Relaxed structures from a DFT study of an O vacancy near the interface of amorphous HfO2 on amorphous In3GaZn2O8

They can include metastable forms and reference structures, such as a clean host or a free molecule. Learned potentials proposed many of the starting structures, and made any amorphous part.

A reaction's end (Ga10H2Hf40In30O159Zn20), relaxed in r2SCAN:
261
Lattice="11 0 0 0 11 0 0 0 26.6804" pbc="T T T"
O 4.346 5.761 0.322
In 1.726 9.26 0.277
O 5.102 0.002 0.505
Ga 0.831 4.086 0.746
O 3.475 8.269 0.725
O 10.505 5.396 0.905
In 9.63 1.825 0.954
Zn 5.09 1.861 1.095
O 0.394 7.791 1.135
O 7.021 5.27 1.395
Zn 6.893 7.35 1.402
O 7.423 9.685 1.488
O 8.839 7.338 1.57
In 9.614 9.383 1.8
O 0.583 2.61 1.908
O 0.703 10.216 1.911
In 1.882 0.957 2.011
O 1.938 5.055 1.981
In 4.878 9.501 1.958
In 3.657 6.507 2.11
In 8.885 5.261 2.343
Zn 7.233 0.404 2.373
O 3.582 2.153 2.427
Zn 5.929 4.106 2.433
Ga 0.732 6.457 2.411
O 9.245 0.405 2.483
O 6.442 2.262 2.519
O 9.151 3.197 2.761
O 5.395 7.597 2.75
O 3.135 10.403 2.928
Zn 3.035 3.798 3.294
O 2.117 7.343 3.292
O 4.61 5.014 3.449
O 5.774 10.688 3.565
O 10.502 5.924 3.666
In 1.537 9.25 3.709
Zn 4.238 0.846 3.848
O 10.257 9.08 3.889
Zn 7.764 2.457 3.983
In 10.998 3.377 3.993
O 7.88 5.607 4.235
O 0.698 1.266 4.261
In 9.946 0.118 4.524
In 5.766 6.567 4.663
In 9.235 7.368 4.682
O 1.859 3.951 4.781
O 7.999 0.683 4.934
O 7.278 8.085 4.872
In 6.634 9.926 5.348
O 3.492 1.335 5.5
O 9.778 3.637 5.638
O 7.039 3.091 5.686
O 3.83 6.905 5.663
O 1.845 9.303 5.76
Ga 8.074 4.649 5.865
In 1.534 1.139 6.244
In 2.606 5.258 6.228
O 4.739 9.701 6.342
O 6.31 5.51 6.373
O 10.652 0.032 6.522
Ga 3.349 8.46 6.524
O 9.893 7.934 6.559
Ga 4.252 0.405 6.918
Zn 5.492 3.58 6.888
In 7.622 1.42 6.957
Zn 0.319 9.161 6.986
O 7.469 10.347 7.217
O 5.565 1.56 7.429
O 8.82 5.311 7.443
O 3.82 4.231 7.511
O 1.002 5.52 7.469
In 10.567 3.964 7.674
O 2.725 0.283 7.907
O 0.846 2.246 7.924
Ga 9.134 7.05 7.946
O 9.066 2.312 8.086
Zn 6.35 6.058 8.187
O 2.828 8.078 8.251
In 10.297 0.562 8.576
O 6.331 4.067 8.805
O 7.527 7.555 8.753
O 0.488 9.751 8.859
Zn 1.466 6.705 8.976
In 7.027 9.68 9.119
O 10.406 7.005 9.285
Zn 5.417 1.292 9.447
Zn 2.12 1.92 9.366
In 2.636 9.771 9.53
In 4.31 4.442 9.571
O 4.979 10.358 9.61
O 7.287 1.167 9.731
In 8.007 3.33 9.764
O 10.03 4.222 9.798
O 5.271 6.418 9.835
O 9.05 10.017 9.75
O 3.981 2.422 9.891
O 2.643 5.625 10.234
Ga 10.507 8.781 10.255
O 10.417 1.193 10.525
O 2.306 0.431 10.742
O 1.339 8.005 10.691
Ga 9.788 5.887 10.777
In 7.007 7.059 11.017
In 3.756 7.164 11.129
O 1.645 2.937 11.187
O 7.99 5.242 11.171
O 6.676 9.101 11.21
In 8.528 0.544 11.299
O 9.162 7.64 11.335
In 10.595 3.017 11.607
O 3.549 9.133 11.588
Ga 5.155 10.115 11.6
O 8.48 2.678 11.777
Zn 0.756 0.373 11.853
In 3.558 1.894 11.941
O 4.061 4.054 12.091
In 2.03 4.76 12.11
O 10.802 9.674 12.062
O 10.866 5.223 12.165
O 5.437 0.885 12.258
O 5.401 6.73 12.551
In 1.349 8.338 12.769
Zn 8.014 4.193 12.905
In 9.142 8.779 13.108
O 10.778 1.477 13.151
O 2.598 6.576 13.162
O 8.14 10.729 13.151
Ga 4.979 5.073 13.284
O 2.59 0.969 13.57
O 5.206 9.833 13.659
O 6.383 4.059 13.845
O 1.202 3.89 13.942
O 10.721 7.486 13.856
Zn 5.868 8.032 13.981
O 7.722 7.689 14.062
Hf 6.343 0.409 14.3
Zn 3.376 10.347 14.343
O 9.176 4.587 14.397
Hf 10.965 5.566 14.354
O 2.232 8.764 14.649
Zn 9.675 0.679 14.701
Hf 1.131 1.983 14.685
O 4.289 5.267 15.009
O 5.192 1.924 15.153
Hf 3.128 6.994 15.326
O 0.421 10.924 15.359
O 7.991 0.451 15.551
O 10.381 2.419 15.633
Zn 8.281 6.696 15.554
O 4.897 7.926 15.663
Hf 5.779 3.887 15.817
O 1.49 5.895 15.791
O 5.684 10.682 16.132
O 2.423 2.342 16.222
O 10.004 5.958 16.22
O 3.026 10.714 16.291
Hf 9.243 3.866 16.415
O 6.926 5.45 16.376
O 7.454 2.839 16.5
Hf 1.289 9.746 16.687
Hf 4.29 1.148 16.863
O 7.636 7.909 17.046
Hf 5.802 8.918 17.193
O 2.448 7.825 17.252
O 4.549 3.429 17.378
O 10.773 8.276 17.369
Hf 7.855 0.996 17.526
O 0.201 4.17 17.533
Hf 0.664 6.43 17.597
O 9.542 10.676 17.598
Hf 2.084 3.341 17.888
O 9.404 2.225 18.174
O 8.676 4.729 18.2
O 5.925 1.272 18.339
Hf 7.083 6.037 18.331
Hf 9.02 8.829 18.327
O 5.27 7.395 18.435
O 4.467 9.932 18.509
O 7.175 9.96 18.486
O 1.249 10.694 18.498
O 3.334 1.85 18.679
O 2.197 5.202 18.736
Hf 10.415 0.615 19.186
O 0.886 2.23 19.175
O 5.989 4.809 19.313
Hf 10.155 3.798 19.363
Hf 3.616 8.198 19.391
H 8.47 0.635 19.525
Hf 5.218 3.01 19.453
O 10.713 5.91 19.488
O 8.338 7.197 19.5
O 1.519 7.774 19.783
O 10.005 9.439 20.001
Hf 5.903 10.733 20.02
Hf 2.43 0.734 20.111
O 6.833 2.486 20.508
H 9.88 2.11 20.62
Hf 1.552 5.843 20.631
O 4.497 1.067 20.731
O 8.763 4.481 20.71
O 3.629 6.597 20.666
O 2.649 9.813 20.788
O 5.008 9.057 20.876
O 0.477 0.308 21.014
O 4.274 3.713 21.143
O 0.443 4.031 21.087
Hf 9.3 6.356 21.127
Hf 0.661 9.12 21.199
O 7.166 10.631 21.529
O 2.272 1.958 21.771
O 0.094 7.01 21.876
Hf 7.487 3.546 21.988
Hf 0.309 2.219 22.105
O 8.04 7.61 22.105
Hf 4.387 5.526 22.23
O 6.405 5.248 22.366
O 2.253 5.649 22.537
Hf 3.884 9.172 22.598
Hf 4.164 2.168 22.655
Hf 8.198 9.516 22.687
O 1.958 8.579 22.834
O 10.234 9.413 22.808
O 4.186 0.064 23.129
O 8.999 2.595 23.143
O 8.848 5.355 23.067
O 6.216 2.379 23.236
O 4.789 7.399 23.277
O 4.049 4.069 23.631
O 0.615 0.693 23.743
O 0.5 3.272 23.829
Hf 7.268 6.595 23.813
Hf 1.354 6.885 23.825
O 8.645 10.921 24.241
O 7.285 8.651 24.287
Hf 9.766 4.21 24.508
Hf 7.566 1.677 24.618
O 3.239 1.864 24.583
Hf 10.529 10.252 24.697
O 6.152 0.206 24.909
O 10.927 5.918 24.894
O 3.748 9.221 24.866
O 5.761 5.803 24.994
O 2.805 6.316 25.051
Hf 4.143 0.138 25.269
Hf 1.2 1.885 25.296
O 0.589 8.505 25.254
O 8.043 3.517 25.358
O 8.409 6.267 25.493
Hf 3.864 4.321 25.605
Hf 4.488 7.396 25.589
Hf 7.282 9.918 26.104
O 10.865 0.559 26.221
O 10.59 3.122 26.186
O 9.288 9.16 26.224
O 2.169 3.525 26.29
Zn 6.782 4.657 26.27
O 5.294 3.172 26.393
Hf 10.027 7.118 26.358
O 2.403 0.325 26.52
O 7.954 0.994 26.594
O 6.042 8.304 26.571

A reaction's end (Ga10H2Hf40In30O159Zn20), relaxed in r2SCAN:
261
Lattice="11 0 0 0 11 0 0 0 26.6804" pbc="T T T"
O 4.364 5.764 0.347
In 1.729 9.257 0.289
O 5.102 0.007 0.514
Ga 0.829 4.093 0.745
O 3.482 8.271 0.738
O 10.51 5.407 0.934
In 9.631 1.839 0.951
Zn 5.091 1.864 1.1
O 0.397 7.799 1.157
O 7.028 5.276 1.402
Zn 6.897 7.355 1.4
O 7.418 9.699 1.494
O 8.841 7.351 1.595
In 9.612 9.396 1.81
O 0.58 2.618 1.911
O 0.701 10.226 1.919
In 1.883 0.964 1.995
O 1.942 5.059 1.986
In 4.884 9.507 1.966
In 3.656 6.515 2.124
Zn 7.231 0.418 2.373
O 3.578 2.159 2.428
Zn 5.918 4.117 2.421
In 8.884 5.27 2.358
Ga 0.732 6.457 2.424
O 9.242 0.419 2.487
O 6.437 2.272 2.528
O 9.148 3.205 2.773
O 5.401 7.603 2.758
O 3.134 10.409 2.93
Zn 3.03 3.804 3.295
O 2.115 7.344 3.31
O 4.609 5.018 3.459
O 5.772 10.7 3.572
O 10.503 5.928 3.685
In 1.536 9.257 3.711
Zn 4.231 0.854 3.847
O 10.256 9.094 3.901
Zn 7.756 2.466 3.988
In 10.993 3.388 3.996
O 7.879 5.619 4.248
O 0.689 1.283 4.271
In 9.942 0.133 4.526
In 5.767 6.572 4.667
In 9.232 7.38 4.685
O 1.857 3.954 4.787
O 7.995 0.693 4.942
O 7.275 8.092 4.891
In 6.629 9.936 5.35
O 3.485 1.342 5.5
O 9.776 3.65 5.649
O 7.037 3.1 5.695
O 3.831 6.912 5.675
O 1.842 9.308 5.766
Ga 8.072 4.657 5.873
In 1.527 1.159 6.245
In 2.6 5.267 6.226
O 6.304 5.515 6.38
O 4.735 9.709 6.352
O 10.648 0.043 6.527
Ga 3.345 8.466 6.53
O 9.888 7.941 6.568
Ga 4.244 0.413 6.916
Zn 5.484 3.591 6.887
In 7.615 1.43 6.963
Zn 0.312 9.173 6.985
O 7.462 10.357 7.222
O 5.555 1.57 7.429
O 3.809 4.235 7.513
O 8.81 5.318 7.459
O 0.998 5.53 7.472
In 10.562 3.976 7.678
O 2.717 0.298 7.911
O 0.838 2.257 7.932
Ga 9.127 7.058 7.952
O 9.059 2.321 8.095
Zn 6.34 6.067 8.19
O 2.825 8.087 8.262
In 10.295 0.574 8.576
O 6.318 4.077 8.813
O 7.517 7.561 8.761
O 0.481 9.759 8.864
Zn 1.457 6.717 8.974
In 7.016 9.685 9.117
O 10.4 7.017 9.293
Zn 5.403 1.304 9.44
Zn 2.115 1.927 9.367
In 2.625 9.784 9.529
In 4.296 4.453 9.57
O 4.963 10.368 9.611
O 7.271 1.178 9.728
O 9.041 10.024 9.749
In 7.998 3.343 9.764
O 10.024 4.232 9.805
O 5.256 6.428 9.84
O 3.971 2.432 9.9
O 2.629 5.636 10.239
Ga 10.497 8.792 10.258
O 10.415 1.197 10.53
O 2.3 0.44 10.749
O 1.334 8.02 10.7
Ga 9.779 5.897 10.781
In 6.994 7.065 11.016
In 3.739 7.18 11.126
O 1.633 2.945 11.196
O 7.982 5.251 11.177
O 6.655 9.104 11.208
In 8.52 0.553 11.283
O 9.148 7.65 11.339
In 10.585 3.025 11.609
O 3.541 9.145 11.609
Ga 5.141 10.123 11.588
O 8.473 2.683 11.775
Zn 0.75 0.381 11.861
In 3.542 1.906 11.948
O 4.042 4.065 12.096
In 2.014 4.771 12.113
O 10.787 9.685 12.071
O 10.856 5.234 12.173
O 5.419 0.884 12.261
O 5.387 6.748 12.557
In 1.331 8.344 12.778
Zn 8.011 4.201 12.906
In 9.122 8.786 13.11
O 8.1 10.726 13.115
O 10.774 1.487 13.164
O 2.578 6.581 13.174
Ga 4.969 5.087 13.276
O 2.57 0.98 13.576
O 5.196 9.848 13.697
O 6.365 4.05 13.815
O 10.702 7.496 13.866
O 1.187 3.895 13.952
Zn 5.853 8.036 13.999
O 7.709 7.703 14.082
Hf 6.337 0.413 14.267
Zn 3.354 10.361 14.345
O 9.184 4.559 14.399
Hf 10.951 5.575 14.364
Zn 9.711 0.683 14.681
Hf 1.129 2.003 14.704
O 2.222 8.769 14.653
O 4.287 5.278 15.008
O 5.165 1.913 15.128
Hf 3.108 6.992 15.33
O 0.425 10.918 15.391
O 8.031 0.432 15.493
Zn 8.279 6.745 15.596
O 10.379 2.4 15.688
O 4.872 7.958 15.68
Hf 5.77 3.877 15.787
O 1.474 5.887 15.799
O 2.426 2.353 16.227
O 9.985 5.967 16.226
O 5.789 10.739 16.199
O 6.927 5.436 16.34
O 3.058 10.704 16.303
O 7.441 2.802 16.443
Hf 9.216 3.871 16.415
Hf 1.307 9.724 16.696
Hf 4.29 1.169 16.871
O 7.628 7.951 17.07
O 2.406 7.823 17.234
Hf 5.788 8.924 17.212
Hf 7.781 0.928 17.414
O 4.58 3.413 17.374
O 10.741 8.292 17.418
O 0.154 4.158 17.551
Hf 0.645 6.444 17.615
O 9.481 10.663 17.708
Hf 2.06 3.358 17.896
O 8.627 4.707 18.192
O 5.916 1.262 18.346
O 9.254 2.175 18.27
Hf 6.993 5.997 18.32
O 5.24 7.364 18.406
Hf 8.99 8.787 18.44
O 4.457 9.902 18.531
O 1.244 10.679 18.498
O 7.175 9.994 18.566
O 3.317 1.854 18.683
O 2.183 5.209 18.725
Hf 10.46 0.713 19.124
O 0.886 2.271 19.175
Hf 10.098 3.836 19.393
O 5.944 4.79 19.359
Hf 3.621 8.16 19.438
Hf 5.215 2.977 19.47
O 10.706 5.929 19.485
O 8.169 7.134 19.475
O 1.562 7.745 19.811
H 8.955 0.243 20.114
Hf 2.426 0.7 20.117
Hf 5.855 10.692 20.06
O 9.95 8.756 20.23
O 6.869 2.482 20.488
H 9.906 2.172 20.627
O 4.489 1.064 20.732
O 8.765 4.597 20.732
Hf 1.557 5.812 20.663
O 3.65 6.537 20.67
O 2.667 9.797 20.808
O 4.998 8.996 20.888
O 0.446 0.237 20.956
O 0.461 4.024 21.082
Hf 9.311 6.522 21.086
O 4.277 3.684 21.17
Hf 0.673 9.066 21.257
O 7.042 10.628 21.618
O 2.254 1.911 21.77
O 0.155 6.945 21.948
Hf 7.507 3.568 21.959
Hf 0.294 2.208 22.102
O 7.968 7.642 22.103
Hf 4.405 5.505 22.255
O 6.417 5.239 22.396
O 2.286 5.624 22.563
Hf 3.896 9.161 22.63
Hf 4.165 2.159 22.671
Hf 8.209 9.539 22.677
O 1.98 8.557 22.865
O 10.253 9.399 22.851
O 4.19 0.057 23.138
O 9.007 2.623 23.117
O 8.88 5.43 23.086
O 6.223 2.38 23.212
O 4.805 7.393 23.297
O 0.601 0.698 23.739
O 4.067 4.049 23.657
O 0.5 3.277 23.815
Hf 7.282 6.608 23.821
Hf 1.36 6.856 23.842
O 8.657 10.947 24.234
O 7.333 8.675 24.299
Hf 9.765 4.233 24.488
Hf 7.563 1.69 24.601
O 3.231 1.852 24.588
Hf 10.527 10.255 24.719
O 6.152 0.222 24.918
O 10.946 5.909 24.94
O 3.759 9.218 24.88
O 5.772 5.808 25.01
O 2.825 6.297 25.07
Hf 4.143 0.137 25.28
Hf 1.195 1.899 25.287
O 8.045 3.53 25.334
O 0.594 8.502 25.27
O 8.411 6.284 25.523
Hf 3.871 4.328 25.624
Hf 4.499 7.39 25.605
Hf 7.289 9.934 26.107
O 10.873 0.581 26.229
O 10.59 3.145 26.183
O 9.298 9.181 26.246
O 2.175 3.522 26.298
Zn 6.802 4.666 26.274
O 5.305 3.18 26.409
Hf 10.033 7.124 26.377
O 2.405 0.319 26.527
O 7.957 1.011 26.591
O 6.054 8.312 26.569

A reaction's end (Ga10H2Hf40In30O159Zn20), relaxed in r2SCAN:
261
Lattice="11 0 0 0 11 0 0 0 26.6804" pbc="T T T"
O 4.305 5.692 0.294
In 1.729 9.239 0.315
O 5.105 10.931 0.472
Ga 0.81 4.06 0.748
O 3.487 8.222 0.699
O 10.443 5.32 0.811
In 9.608 1.791 0.97
Zn 5.062 1.807 1.083
O 0.421 7.707 1.103
O 6.986 5.229 1.373
Zn 6.889 7.324 1.406
O 8.843 7.302 1.507
O 7.421 9.64 1.473
In 9.627 9.337 1.821
O 0.523 2.577 1.858
O 0.715 10.152 1.933
O 1.906 5.007 2.005
In 4.842 9.473 1.991
In 3.667 6.44 2.102
In 1.787 0.942 2.242
In 8.865 5.238 2.306
Zn 7.252 0.327 2.448
O 3.541 2.129 2.393
Ga 0.758 6.445 2.44
O 9.25 0.354 2.481
O 6.379 2.183 2.535
Zn 5.939 4.056 2.472
O 9.101 3.17 2.732
O 5.395 7.556 2.724
O 3.137 10.375 2.98
O 2.155 7.303 3.304
Zn 3.026 3.746 3.356
O 4.589 4.971 3.458
O 10.509 5.842 3.639
O 5.787 10.615 3.584
Zn 4.329 0.875 3.79
In 1.576 9.194 3.818
O 10.284 9.021 3.897
Zn 7.752 2.418 3.969
In 10.94 3.446 3.974
O 0.693 1.3 4.208
O 7.868 5.593 4.198
In 9.977 0.079 4.544
In 5.761 6.548 4.657
In 9.24 7.336 4.713
O 8.017 0.655 4.928
O 1.842 3.814 4.879
O 7.27 8.044 4.916
O 3.538 1.393 5.417
In 6.66 9.895 5.395
O 7.029 3.075 5.658
O 9.757 3.675 5.658
O 3.876 6.873 5.748
Ga 8.052 4.647 5.842
O 1.897 9.136 5.873
In 1.566 1.458 6.182
In 2.605 5.242 6.234
O 6.293 5.459 6.355
O 4.758 9.712 6.412
O 10.765 0.132 6.519
O 9.874 8.027 6.569
Ga 3.432 8.413 6.634
Ga 4.248 0.449 6.832
Zn 5.469 3.57 6.848
In 7.635 1.437 6.937
Zn 0.32 9.236 6.979
O 7.515 10.368 7.246
O 5.571 1.561 7.425
O 8.78 5.395 7.424
O 0.978 5.598 7.432
O 3.78 4.158 7.514
In 10.524 4.05 7.674
O 2.721 0.461 7.837
O 0.84 2.379 7.95
Ga 9.107 7.138 7.938
O 9.05 2.348 8.106
Zn 6.447 6.051 8.146
O 2.995 8.111 8.458
In 10.342 0.63 8.551
O 6.346 4.069 8.788
O 7.512 7.613 8.773
O 0.537 9.787 8.881
Zn 1.366 6.692 8.977
In 7.044 9.745 9.143
O 10.37 7.061 9.285
Zn 5.393 1.311 9.409
Zn 2.125 2.091 9.374
In 2.64 10.017 9.403
In 4.35 4.463 9.539
O 7.254 1.14 9.749
O 4.888 10.384 9.652
In 8.003 3.348 9.763
O 10.015 4.29 9.807
O 5.317 6.419 9.761
O 9.094 10.052 9.761
O 4.003 2.466 9.929
O 2.671 5.643 10.171
Ga 10.531 8.815 10.264
O 10.446 1.26 10.511
In 3.696 7.435 10.547
O 1.315 7.909 10.718
O 2.316 0.534 10.754
Ga 9.769 5.949 10.789
In 6.969 7.104 11.025
O 1.65 3.026 11.199
O 7.972 5.295 11.177
O 6.614 9.144 11.201
In 8.566 0.582 11.265
O 9.144 7.692 11.348
In 10.606 3.093 11.594
Ga 5.088 10.141 11.604
O 3.487 9.128 11.706
Zn 0.754 0.417 11.828
O 8.492 2.713 11.776
In 3.552 1.967 11.962
O 4.042 4.091 12.135
In 2.06 4.876 12.059
O 10.859 9.704 12.057
O 10.885 5.295 12.165
O 5.409 0.904 12.285
O 5.311 6.802 12.504
In 1.43 8.378 12.756
Zn 8.052 4.261 12.88
O 10.785 1.526 13.145
In 9.162 8.824 13.102
O 8.133 10.751 13.095
Ga 5.016 5.146 13.231
O 2.249 6.489 13.455
O 2.58 1.022 13.589
O 5.208 9.874 13.723
O 6.412 4.111 13.813
O 10.732 7.617 13.916
Zn 5.826 8.038 13.937
O 1.193 3.912 13.953
O 7.699 7.769 14.059
Hf 6.356 0.445 14.214
O 9.256 4.698 14.34
Hf 0.105 5.699 14.334
Zn 3.379 10.397 14.31
Zn 9.718 0.693 14.615
Hf 1.125 2.052 14.665
O 2.258 8.79 14.719
O 4.341 5.307 14.998
O 5.211 1.957 15.121
O 8.038 0.517 15.428
Hf 3.127 6.955 15.361
O 0.433 10.935 15.355
Zn 8.326 6.757 15.495
O 10.337 2.4 15.698
O 4.887 7.974 15.667
Hf 5.801 3.917 15.768
O 1.541 5.835 15.934
O 2.424 2.36 16.217
O 10.047 6.037 16.211
O 5.855 10.801 16.221
Hf 9.246 3.962 16.272
O 6.988 5.467 16.323
O 3.115 10.74 16.276
O 7.499 2.851 16.473
Hf 1.377 9.728 16.56
Hf 4.317 1.226 16.85
O 7.622 7.953 17.023
Hf 5.792 8.946 17.162
O 4.598 3.42 17.343
O 2.49 7.816 17.312
Hf 7.756 0.95 17.351
O 10.803 8.332 17.367
O 0.121 4.119 17.506
Hf 0.651 6.473 17.642
O 9.458 10.681 17.565
Hf 2.018 3.328 17.876
O 8.662 4.686 18.12
Hf 7.081 6.048 18.288
Hf 9.01 8.807 18.292
O 5.905 1.288 18.35
O 5.3 7.401 18.421
O 1.307 10.717 18.402
O 4.476 9.9 18.506
O 7.222 10.041 18.539
O 9.17 1.977 18.628
O 3.3 1.897 18.692
O 2.151 5.15 18.755
Hf 10.555 0.461 19.067
O 0.789 2.202 19.147
Hf 10.081 3.771 19.279
O 5.994 4.826 19.272
Hf 3.591 8.159 19.355
Hf 5.238 3.028 19.451
O 10.686 5.864 19.475
O 8.369 7.18 19.456
O 1.471 7.727 19.759
O 10.03 9.516 19.93
Hf 5.834 10.687 20.011
Hf 2.45 0.753 20.146
O 6.821 2.497 20.54
O 8.706 4.431 20.639
Hf 1.513 5.803 20.63
O 3.587 6.573 20.638
O 4.483 1.048 20.729
O 2.625 9.793 20.733
O 4.997 9.032 20.884
O 0.486 0.333 20.979
H 8.654 0.781 20.993
H 9.282 1.211 20.988
O 4.272 3.699 21.127
O 0.286 3.913 21.076
Hf 9.283 6.29 21.126
Hf 0.661 9.092 21.201
O 7.259 10.607 21.394
O 2.288 1.966 21.794
O 0.071 6.979 21.845
Hf 7.499 3.556 22.029
O 8.051 7.581 22.068
Hf 4.367 5.506 22.219
Hf 0.352 2.216 22.27
O 6.388 5.235 22.345
O 2.215 5.593 22.508
Hf 3.88 9.13 22.61
Hf 4.194 2.155 22.672
Hf 8.205 9.485 22.66
O 1.949 8.546 22.794
O 10.235 9.387 22.767
O 8.829 5.296 23.014
O 4.173 0.037 23.106
O 9.118 2.595 23.081
O 6.245 2.338 23.218
O 4.786 7.354 23.238
O 4.059 4.048 23.609
O 0.628 0.674 23.772
Hf 7.256 6.572 23.806
Hf 1.357 6.854 23.832
O 0.614 3.285 23.877
O 7.279 8.632 24.237
O 8.673 10.916 24.163
Hf 9.783 4.184 24.522
Hf 7.577 1.615 24.627
O 3.283 1.859 24.591
Hf 10.522 10.204 24.718
O 3.782 9.166 24.819
O 6.165 0.161 24.875
O 10.928 5.888 24.852
O 5.765 5.768 24.982
O 2.81 6.267 25.002
O 0.595 8.465 25.233
Hf 4.144 0.09 25.257
O 8.018 3.501 25.267
Hf 1.231 1.8 25.386
O 8.431 6.217 25.426
Hf 3.856 4.241 25.595
Hf 4.484 7.342 25.602
O 10.562 3.027 26.129
Hf 7.261 9.871 26.117
O 10.853 0.471 26.237
O 9.267 9.119 26.171
O 2.153 3.487 26.302
Zn 6.766 4.595 26.263
Hf 10.027 7.085 26.344
O 2.396 0.251 26.426
O 5.302 3.101 26.351
O 6.073 8.227 26.516
O 7.957 0.958 26.555
